Relaxed crystal structures

PbGeF6 (R-3), relaxed in r2SCAN:
{"group": "R-3", "cell": {"a": 5.273, "c": 14.742}, "sites": [["Pb", "3a", 0, 0, 0], ["Ge", "3b", 0, 0, 0.5], ["F", "18f", -0.0345, 0.2597, 0.571]]}

PbHfF8 (I-4m2), relaxed in r2SCAN:
{"group": "I-4m2", "cell": {"a": 6.575, "c": 5.793}, "sites": [["Pb", "2a", 0, 0, 0], ["Hf", "2c", 0, 0.5, 0.25], ["F", "8i", 0.316, 0, 0.0633], ["F", "8i", 0.1956, 0, 0.6793]]}

PbZrF8 (I-4m2), relaxed in r2SCAN:
{"group": "I-4m2", "cell": {"a": 6.598, "c": 5.813}, "sites": [["Pb", "2a", 0, 0, 0], ["Zr", "2c", 0, 0.5, 0.25], ["F", "8i", 0.3146, 0, 0.0643], ["F", "8i", 0.1949, 0, 0.6803]]}

PbAlF7 (P21), relaxed in r2SCAN:
{"group": "P2_1", "cell": {"a": 5.445, "b": 5.306, "c": 7.6, "beta": 100.17}, "sites": [["Pb", "2a", 0.3237, 0.25, 0.3025], ["Al", "2a", 0.2, 0.2459, 0.7742], ["F", "2a", 0.4079, 0.6469, 0.4852], ["F", "2a", 0.6215, 0.4565, 0.223], ["F", "2a", 1.0002, 0.0196, 0.23], ["F", "2a", 0.5199, 0.9298, 0.2115], ["F", "2a", 0.0741, 0.5478, 0.2231], ["F", "2a", 0.2449, 0.2475, 0.0128], ["F", "2a", 0.1331, 0.2441, 0.5323]]}

PbAlF7 (Imma), relaxed in r2SCAN:
{"group": "Imma", "cell": {"a": 7.006, "b": 11.122, "c": 6.98}, "sites": [["Pb", "4a", 0, 0, 0], ["Al", "4c", 0.25, 0.25, 0.25], ["F", "4e", 0, 0.25, 0.3097], ["F", "8h", 0, 0.0524, 0.7314], ["F", "16j", 0.2094, 0.1355, 0.0705]]}

PbAlF7 (P2/c), relaxed in r2SCAN:
{"group": "P2/c", "cell": {"a": 6.937, "b": 4.966, "c": 7.148, "beta": 121.06}, "sites": [["Pb", "2e", 0, -0.0006, 0.25], ["Al", "2b", 0.5, 0.5, 0], ["F", "2f", 0.5, 0.593, 0.25], ["F", "4g", 0.3091, 0.2254, 0.3459], ["F", "4g", 0.2643, 0.7152, 0.4354], ["F", "4g", 0.0853, 0.2225, 0.5341]]}

PbAlF7 (P-1), relaxed in r2SCAN:
{"group": "P-1", "cell": {"a": 5.28, "b": 7.611, "c": 5.369, "alpha": 93.94, "beta": 90.53, "gamma": 99.64}, "sites": [["Pb", "2i", 0.1721, 0.198, 0.2017], ["Al", "2i", 0.3003, 0.7212, 0.2803], ["F", "2i", 0.8443, 0.0037, 0.172], ["F", "2i", 0.3097, 0.9593, 0.3046], ["F", "2i", 0.9915, 0.311, 0.9104], ["F", "2i", 0.4045, 0.2571, 0.5392], ["F", "2i", 0.3002, 0.4868, 0.2453], ["F", "2i", 0.8979, 0.3005, 0.4471], ["F", "2i", 0.5205, 0.2497, 1.0106]]}

PbScF7 (P-1), relaxed in r2SCAN:
{"group": "P-1", "cell": {"a": 5.566, "b": 7.994, "c": 5.72, "alpha": 93.98, "beta": 90.87, "gamma": 101.34}, "sites": [["Pb", "2i", 0.1628, 0.1965, 0.2045], ["Sc", "2i", 0.3141, 0.7272, 0.2795], ["F", "2i", 0.862, -0.0018, 0.1739], ["F", "2i", 0.3261, 0.9804, 0.2753], ["F", "2i", -0.0123, 0.3011, 0.9341], ["F", "2i", 0.3756, 0.2544, 0.5276], ["F", "2i", 0.2785, 0.4745, 0.2541], ["F", "2i", 0.9005, 0.2787, 0.4409], ["F", "2i", 0.4894, 0.2555, 0.0205]]}

PbBeF6 (P21/m), relaxed in r2SCAN:
{"group": "P2_1/m", "cell": {"a": 6.769, "b": 5.597, "c": 6.257, "beta": 113.33}, "sites": [["Pb", "2e", 0.1811, 0.25, 0.1214], ["Be", "2e", 0.5483, 0.75, 0.2754], ["F", "4f", 0.0461, -0.0012, 0.8317], ["F", "4f", 0.4035, 0.5299, 0.2697], ["F", "2e", 0.3997, 0.25, 0.9411], ["F", "2e", 0.2505, 0.25, 0.4947]]}

PbBeF6 (P-1), relaxed in r2SCAN:
{"group": "P-1", "cell": {"a": 7.335, "b": 4.999, "c": 6.385, "alpha": 96.22, "beta": 115.55, "gamma": 88.62}, "sites": [["Pb", "2i", 0.1998, 0.2696, 0.1048], ["Be", "2i", 0.5807, 0.7879, 0.2981], ["F", "2i", 0.1135, 0.8921, 0.918], ["F", "2i", -0.0436, 0.4059, 0.7949], ["F", "2i", 0.4145, 0.5913, 0.286], ["F", "2i", 0.4888, 1.0654, 0.2338], ["F", "2i", 0.323, 0.3326, 0.8616], ["F", "2i", 0.2504, 0.1784, 0.4439]]}

PbYF7 (P21), relaxed in r2SCAN:
{"group": "P2_1", "cell": {"a": 6.014, "b": 5.761, "c": 8.274, "beta": 102.72}, "sites": [["Y", "2a", 0.3454, 0.25, 0.312], ["Pb", "2a", 0.1882, 0.244, 0.7715], ["F", "2a", 0.4916, 0.5271, 0.4855], ["F", "2a", 0.6272, 0.4358, 0.2126], ["F", "2a", 1.0334, 0.0242, 0.2369], ["F", "2a", 0.5263, 0.9529, 0.2035], ["F", "2a", 0.0997, 0.5426, 0.2371], ["F", "2a", 0.2362, 0.2548, 0.025], ["F", "2a", 0.1219, 0.2635, 0.5166]]}
